Relaxed structures: Zr2Rh2AsP

In Zr2Rh2AsP, every Zr atom was replaced by Ti or Hf. Each began in the structure of Zr2Rh2AsP, and the atoms and the lattice relaxed within its symmetry.

Zr2Rh2AsP (P-4m2), relaxed in optB88-vdW (CP2K):
{"group": "P-4m2", "cell": {"a": 4.286, "c": 6.065}, "sites": [["As", "1b", 0.5, 0.5, 0], ["P", "1d", 0, 0, 0.5], ["Rh", "2g", 0, 0.5, 0.7442], ["Zr", "1a", 0, 0, 0], ["Zr", "1c", 0.5, 0.5, 0.5]]}

Ti2Rh2AsP (P-4m2), relaxed in optB88-vdW (CP2K):
{"group": "P-4m2", "cell": {"a": 4.127, "c": 5.848}, "sites": [["As", "1b", 0.5, 0.5, 0], ["P", "1d", 0, 0, 0.5], ["Rh", "2g", 0, 0.5, 0.7421], ["Ti", "1a", 0, 0, 0], ["Ti", "1c", 0.5, 0.5, 0.5]]}

Hf2Rh2AsP (P-4m2), relaxed in PBEsol (our DFT code):
{"group": "P-4m2", "cell": {"a": 4.211, "c": 5.958}, "sites": [["As", "1b", 0.5, 0.5, 0], ["Hf", "1a", 0, 0, 0], ["Hf", "1c", 0.5, 0.5, 0.5], ["P", "1d", 0, 0, 0.5], ["Rh", "2g", 0, 0.5, 0.7446]]}

Hf2Rh2AsP (P-4m2), relaxed in optB88-vdW (CP2K):
{"group": "P-4m2", "cell": {"a": 4.261, "c": 6.027}, "sites": [["As", "1b", 0.5, 0.5, 0], ["Hf", "1a", 0, 0, 0], ["Hf", "1c", 0.5, 0.5, 0.5], ["P", "1d", 0, 0, 0.5], ["Rh", "2g", 0, 0.5, 0.7442]]}

Ti2Rh2AsP (P-4m2), held on the lattice of Zr2Rh2AsP, relaxed in r2SCAN (our DFT code):
{"group": "P-4m2", "cell": {"a": 4.253, "c": 6.019}, "sites": [["As", "1b", 0.5, 0.5, 0], ["P", "1d", 0, 0, 0.5], ["Rh", "2g", 0, 0.5, 0.7429], ["Ti", "1a", 0, 0, 0], ["Ti", "1c", 0.5, 0.5, 0.5]]}

Ti2Rh2AsP (P-4m2), held on the lattice of Zr2Rh2AsP, relaxed in PBEsol (our DFT code):
{"group": "P-4m2", "cell": {"a": 4.224, "c": 5.978}, "sites": [["As", "1b", 0.5, 0.5, 0], ["P", "1d", 0, 0, 0.5], ["Rh", "2g", 0, 0.5, 0.7426], ["Ti", "1a", 0, 0, 0], ["Ti", "1c", 0.5, 0.5, 0.5]]}

Ti2Rh2AsP (P-4m2), held on the lattice of Zr2Rh2AsP, relaxed in optB88-vdW (CP2K):
{"group": "P-4m2", "cell": {"a": 4.286, "c": 6.065}, "sites": [["As", "1b", 0.5, 0.5, 0], ["P", "1d", 0, 0, 0.5], ["Rh", "2g", 0, 0.5, 0.7421], ["Ti", "1a", 0, 0, 0], ["Ti", "1c", 0.5, 0.5, 0.5]]}
